Relaxed crystal structures

TiTa2B2 (P4/mbm), relaxed in r2SCAN:
{"group": "P4/mbm", "cell": {"a": 6.112, "c": 3.253}, "sites": [["Ti", "2a", 0, 0, 0], ["Ta", "4h", 0.1786, 0.6786, 0.5], ["B", "4g", 0.3925, 0.8925, 0]]}

TiMoB2 (Amm2), relaxed in r2SCAN:
{"group": "Amm2", "cell": {"a": 3.075, "b": 3.167, "c": 8.426}, "sites": [["Ti", "2a", 0, 0, 0], ["Mo", "2b", 0.5, 0, 0.293], ["B", "2a", 0, 0, 0.7069], ["B", "2b", 0.5, 0, 0.5883]]}

TiMoB2 (Pmc21), relaxed in r2SCAN:
{"group": "Pmc2_1", "cell": {"a": 3.083, "b": 4.514, "c": 5.91}, "sites": [["Ti", "2a", 0, 0.8688, 0.177], ["Mo", "2b", 0.5, 0.3745, 0.3297], ["B", "2a", 0, 0.3487, 0.037], ["B", "2b", 0.5, 0.8553, 0.4732]]}

Ti2Ta3B6 (Cmmm), relaxed in r2SCAN:
{"group": "Cmmm", "cell": {"a": 3.092, "b": 22.497, "c": 3.27}, "sites": [["Ti", "4i", 0, 0.3864, 0], ["Ta", "2a", 0, 0, 0], ["Ta", "4j", 0, 0.1931, 0.5], ["B", "4i", 0, 0.2727, 0], ["B", "4j", 0, 0.0822, 0.5], ["B", "4j", 0, 0.4597, 0.5]]}

Ti2Ta3B6 (Cmmm), relaxed in PBEsol:
{"group": "Cmmm", "cell": {"a": 3.082, "b": 22.392, "c": 3.252}, "sites": [["Ti", "4i", 0, 0.3864, 0], ["Ta", "2a", 0, 0, 0], ["Ta", "4j", 0, 0.1929, 0.5], ["B", "4i", 0, 0.2727, 0], ["B", "4j", 0, 0.0824, 0.5], ["B", "4j", 0, 0.4596, 0.5]]}

TiNbB2 (Amm2), relaxed in r2SCAN:
{"group": "Amm2", "cell": {"a": 3.095, "b": 3.286, "c": 8.648}, "sites": [["Ti", "2a", 0, 0, 0], ["Nb", "2b", 0.5, 0, 0.2905], ["B", "2a", 0, 0, 0.7012], ["B", "2b", 0.5, 0, 0.5861]]}

Ti3WMo2B4 (Amm2), relaxed in r2SCAN:
{"group": "Amm2", "cell": {"a": 3.155, "b": 8.444, "c": 8.477}, "sites": [["Ti", "2a", 0, 0, 0], ["Ti", "4e", 0.5, 0.2482, 0.0757], ["W", "2a", 0, 0, 0.6469], ["Mo", "4d", 0, 0.1766, 0.3265], ["B", "2b", 0.5, 0, 0.2179], ["B", "2b", 0.5, 0, 0.4362], ["B", "4e", 0.5, 0.1083, 0.8238]]}

Ti2Ta3B6 (Amm2), relaxed in r2SCAN:
{"group": "Amm2", "cell": {"a": 3.269, "b": 3.097, "c": 22.523}, "sites": [["Ti", "2a", 0, 0, 0], ["Ti", "2a", 0, 0, 0.3877], ["Ta", "2a", 0, 0, 0.6139], ["Ta", "2b", 0.5, 0, 0.195], ["Ta", "2b", 0.5, 0, 0.8084], ["B", "2a", 0, 0, 0.2747], ["B", "2a", 0, 0, 0.729], ["B", "2b", 0.5, 0, 0.0805], ["B", "2b", 0.5, 0, 0.9198], ["B", "2b", 0.5, 0, 0.4606], ["B", "2b", 0.5, 0, 0.5382]]}
